Relaxed point defects in BaPtSb (P63/mmc)

Each is one defect in a periodic cell, named by the atoms that it adds and removes. Nearby atoms may have rearranged, and its site needn't be the most stable one. Unless it was free, the lattice is the bulk crystal's, which may come from another functional.

One Ba vacancy (Ba27Pt28Sb28), relaxed in r2SCAN:
83
Lattice="9.1464 -7.921 0 2.2866 11.8815 0 2.2866 27.7234 19.7598" pbc="T T T"
Ba 6.89 -3.971 0.015
Ba 4.55 -0.019 0.014
Ba 9.14 0.029 0.015
Ba 2.285 3.953 0.015
Ba 6.865 3.963 0.015
Ba 4.568 7.926 0.017
Pt 9.094 2.618 2.368
Pt 11.438 6.659 2.37
Pt 4.618 10.528 2.37
Sb 9.182 -2.581 2.501
Pt 6.858 -1.32 2.458
Sb 6.791 1.319 2.498
Pt 4.469 2.619 2.464
Sb 4.573 5.28 2.495
Pt 6.929 6.524 2.466
Pt 2.317 6.704 2.465
Sb 6.895 9.182 2.5
Sb 9.242 5.231 2.572
Sb 2.282 9.348 2.577
Sb 4.485 13.144 2.574
Ba 9.127 0.074 4.94
Ba 6.887 3.955 4.94
Ba 4.564 7.949 4.94
Ba 9.219 7.897 4.94
Ba 6.805 11.829 4.94
Ba 4.553 15.82 4.94
Sb 9.242 5.231 7.308
Sb 2.283 9.348 7.302
Sb 4.486 13.144 7.307
Pt 6.929 6.523 7.415
Sb 6.895 9.182 7.38
Pt 9.145 10.561 7.422
Sb 9.079 13.201 7.381
Pt 6.756 14.501 7.417
Sb 2.322 17.221 7.38
Sb 6.86 17.162 7.385
Pt 4.604 18.586 7.415
Pt 4.618 10.528 7.508
Pt 11.381 14.5 7.509
Pt 2.292 14.58 7.508
Ba 9.175 7.91 9.865
Ba 6.836 11.863 9.865
Ba 11.428 11.912 9.865
Ba 4.572 15.835 9.865
Ba 9.152 15.844 9.865
Ba 6.854 19.807 9.863
Ba 4.573 23.762 9.894
Pt 9.146 13.199 12.323
Pt 2.286 17.161 12.322
Pt 6.86 17.161 12.324
Pt 11.435 17.164 12.321
Pt 4.571 21.123 12.322
Pt 9.149 21.121 12.323
Pt 6.861 25.079 12.322
Sb 6.859 14.521 12.362
Sb 11.429 14.525 12.386
Sb 4.571 18.482 12.361
Sb 9.145 18.483 12.361
Sb 6.859 22.439 12.385
Sb 11.432 22.444 12.359
Sb 4.577 26.404 12.387
Ba 9.142 15.84 14.821
Ba 6.857 19.799 14.819
Ba 11.431 19.804 14.811
Ba 4.574 23.757 14.828
Ba 9.148 23.764 14.819
Ba 6.867 27.726 14.82
Ba 4.576 31.684 14.819
Sb 9.143 18.484 17.253
Pt 9.149 21.124 17.319
Sb 6.861 22.443 17.28
Sb 11.436 22.445 17.253
Pt 2.285 25.083 17.318
Pt 6.86 25.081 17.317
Pt 11.434 25.083 17.318
Sb 4.572 26.401 17.254
Sb 9.145 26.402 17.278
Pt 4.574 29.04 17.318
Pt 9.146 29.041 17.316
Sb 6.859 30.364 17.277
Pt 6.861 33.004 17.316
Sb 4.57 34.325 17.28
Ba 11.432 19.802 19.746
